Relaxed surfaces of FeSiAl2 (P42/mnm)

Miller indices refer to the conventional cell with roughly a = 6.1 Å, c = 6.3 Å. A slab's termination, or an adsorbate's site, needn't be the most stable one. Unless it was free, the lattice is the bulk crystal's, which may come from another functional.

A (001) slab (32 Al, 16 Fe and 16 Si atoms, net moment 7.8 μB), relaxed in r2SCAN with the first 24 atoms held:
64
Lattice="5.8803 0 0 0 11.7606 0 0 0 27.8339" pbc="T T F"
Si 2.94 0 12.336
Fe 3.879 2.001 12.336
Si 0 2.94 12.336
Fe 2.001 3.879 12.336
Si 2.94 5.88 12.336
Fe 3.879 7.881 12.336
Si 0 8.82 12.336
Fe 2.001 9.76 12.336
Al 1.974 1.974 13.917
Al 3.907 3.907 13.917
Al 1.974 7.854 13.917
Al 3.907 9.787 13.917
Al 4.914 0.966 14.179
Al 0.966 4.914 14.179
Al 4.914 6.847 14.179
Al 0.966 10.794 14.179
Si 2.94 0 15.76
Fe 0.939 0.939 15.76
Si 0 2.94 15.76
Fe 4.941 4.941 15.76
Si 2.94 5.88 15.76
Fe 0.939 6.819 15.76
Si 0 8.82 15.76
Fe 4.941 10.821 15.76
Al 4.904 0.974 7.455
Al 0.974 4.904 7.456
Al 4.904 6.855 7.455
Al 0.974 10.785 7.456
Al 2.94 2.939 8.122
Al 2.94 8.819 8.122
Si 5.877 2.939 8.67
Si 2.94 5.877 8.67
Si 5.877 8.819 8.67
Si 2.94 11.758 8.67
Fe 0.994 0.994 8.94
Fe 4.887 4.887 8.94
Fe 0.994 6.874 8.94
Fe 4.887 10.767 8.94
Al 4.915 0.965 10.446
Al 0.966 4.914 10.446
Al 4.915 6.846 10.446
Al 0.966 10.795 10.446
Al 1.992 1.991 10.765
Al 3.889 3.889 10.765
Al 1.992 7.872 10.765
Al 3.889 9.769 10.765
Al 4.942 0.938 17.338
Al 0.938 4.942 17.338
Al 4.942 6.819 17.338
Al 0.938 10.822 17.338
Al 1.961 1.961 17.686
Al 3.916 3.916 17.682
Al 1.961 7.841 17.686
Al 3.916 9.796 17.682
Fe 3.936 1.943 19.06
Fe 1.943 3.936 19.06
Fe 3.936 7.823 19.06
Fe 1.943 9.817 19.06
Si 2.94 -0.001 19.32
Si -0.001 2.94 19.32
Si 2.94 5.88 19.32
Si -0.001 8.82 19.32
Al 2.937 2.937 20.782
Al 2.937 8.817 20.782
